Relaxed structures from a DFT study of interstitial O in amorphous In-Ga-Zn oxide (In:Ga:Zn = 1:4:1)

They can include metastable forms and reference structures, such as a clean host or a free molecule. Learned potentials proposed many of the starting structures, and made any amorphous part.

A periodic cell (Ga48In12O103Zn12, charge -2), relaxed in HSE06:
175
Lattice="12.821 0 0 0 12.821 0 0 0 12.821" pbc="T T T"
O 10.808 1.571 0.133
O 6.048 5.036 0.185
O 11.825 11.341 0.206
Ga 4.437 1.3 0.4
In 3.632 11.218 0.424
Ga 12.629 1.611 0.5
O 0.276 7.748 0.484
O 10.402 8.892 0.529
O 6.178 1.991 0.593
O 8.738 3.803 0.552
O 1.415 4.886 0.636
In 4.529 6.395 0.712
O 2.781 7.432 0.75
O 10.645 6.173 0.854
Zn 7.678 7.372 0.87
Ga 6.918 3.624 0.974
O 7.668 9.327 1.168
O 1.661 10.4 1.216
Ga 7.259 0.536 1.252
O 3.334 2.753 1.335
O 0.653 0.257 1.391
Ga 11.558 7.689 1.542
O 3.721 0.123 1.694
Ga 9.499 5.047 1.739
O 5.907 7.517 1.841
Ga 1.447 8.636 1.752
Ga 9.337 9.698 1.798
Ga 0.078 11.312 1.771
Zn 9.952 2.169 1.864
O 12.666 2.931 1.916
O 4.497 10.159 2.077
Ga 0.507 4.659 2.221
Ga 6.122 9.336 2.223
Zn 2.244 1.053 2.413
O 8.202 1.678 2.395
O 8.289 6.251 2.439
O 12.405 9.186 2.422
O 6.507 12.38 2.601
O 9.405 11.278 2.712
O 6.632 3.896 2.776
O 4.207 5.553 2.827
O 12.491 6.241 2.783
O 10.288 3.901 2.877
Zn 6.242 5.763 3.021
O 10.915 1.009 3.092
Zn 3.463 3.704 3.08
O 10.029 8.53 3.154
Ga 12.374 1.998 3.504
O 1.878 8.12 3.509
O 1.627 4.305 3.605
O 12.187 11.428 3.573
Zn 5.133 0.603 3.692
Ga 7.761 11.566 3.66
Ga 7.53 2.634 3.819
O 6.948 9.882 3.814
Ga 3.84 10.475 3.79
O 1.047 1.064 3.929
O 3.642 1.956 4.04
Ga 11.391 9.645 3.993
O 2.084 10.995 4.138
Ga 10.472 12.382 4.145
In 3.397 6.915 4.189
In 8.754 7.163 4.264
Ga 12.197 6.723 4.509
O 4.376 8.786 4.492
Ga 10.315 4.154 4.729
O 10.468 6.079 4.721
O 6.598 6.653 4.688
O 4.666 11.816 4.728
O 6.4 1.644 4.805
Ga 0.721 12.328 4.924
O 8.723 12.543 4.87
O 11.965 3.086 4.962
O 8.588 3.51 5.028
O 12.308 8.431 5.117
In 1.366 9.401 5.228
Zn 1.073 4.306 5.435
In 6.262 8.762 5.515
O 10.558 10.476 5.473
O 11.649 0.216 5.609
Ga 2.913 1.655 5.692
O 2.648 5.873 5.821
O 8.305 8.413 5.79
O 0.033 5.983 6.162
O 1.647 0.495 6.302
Ga 6.155 5.816 6.314
O 0.469 11.003 6.322
Zn 5.746 2.453 6.422
O 5.073 4.342 6.414
Ga 11.524 1.908 6.51
O 2.312 3.241 6.525
O 10.422 4.327 6.638
Ga 4.712 11.964 6.551
O 2.434 8.433 6.702
O 4.333 1.135 6.836
In 8.287 0.38 6.859
O 9.747 1.857 6.917
O 7.77 5.337 6.921
O 5.278 7.297 6.941
Ga 8.751 3.505 7.031
In 9.787 9.082 7.017
O 5.33 9.931 7.008
Ga 11.444 11.544 6.957
O 6.496 12.223 7.057
Ga 3.437 4.632 7.214
Ga 1.497 6.904 7.24
Ga 11.279 5.787 7.254
Ga 4.101 8.613 7.524
O 7.29 2.391 7.628
O 3.272 11.452 7.595
O 12.606 2.683 7.718
O 9.73 11.949 7.728
O 10.003 7.027 7.771
Ga 1.506 12.151 7.791
O 11.311 9.979 8.15
O 12.434 12.688 8.158
Zn 1.666 2.456 8.31
O 2.488 5.829 8.341
Ga 8.597 5.936 8.439
O 0.336 7.811 8.445
O 8.328 9.67 8.403
In 6.427 10.842 8.67
Zn 4.308 0.813 8.836
O 11.965 5.285 8.839
O 3.556 3.66 8.935
O 8.775 4.152 8.955
Ga 0.039 9.525 9.009
O 2.305 0.805 9.196
O 1.321 10.802 9.152
Ga 12.089 3.556 9.346
O 3.839 8.814 9.302
Ga 9.363 11.208 9.432
Ga 7.256 3.009 9.453
Ga 11.657 0.469 9.689
O 7.662 6.88 9.682
O 4.956 11.982 9.685
O 7.761 12.094 9.662
O 5.635 1.884 9.842
O 11.055 2.174 9.941
O 1.038 3.523 9.893
In 3.251 10.836 9.924
Ga 2.24 4.915 9.967
Zn 12.499 6.726 9.981
Ga 8.069 8.646 9.962
O 6.176 4.386 10.267
O 6.456 9.418 10.297
Ga 4.566 3.316 10.472
O 10.492 12.165 10.535
O 9.388 9.694 10.729
O 8.023 2.067 10.838
Ga 4.901 8.629 10.831
O 1.346 6.311 10.86
O 12.495 9.784 10.886
O 0.103 0.273 11.014
O 10.998 7.395 10.979
In 6.733 0.297 11.096
Ga 1.909 0.95 11.052
O 10.787 4.532 11.276
Ga 6.704 5.851 11.265
In 9.766 2.818 11.511
O 3.397 4.536 11.486
O 3.573 1.926 11.618
O 5.315 7.06 11.62
Ga 10.908 9.136 11.598
O 3.876 9.823 11.73
Ga 0.328 11.377 11.665
O 2.206 11.934 11.666
Ga 10.111 6.074 11.876
O 8.285 6.454 12.133
O 1.129 2.238 12.245
Zn 10.175 12.47 12.454
O 5.321 12.571 12.531
Ga 1.456 6.545 12.626
Ga 2.442 3.443 12.69
O 8.267 12.705 12.726
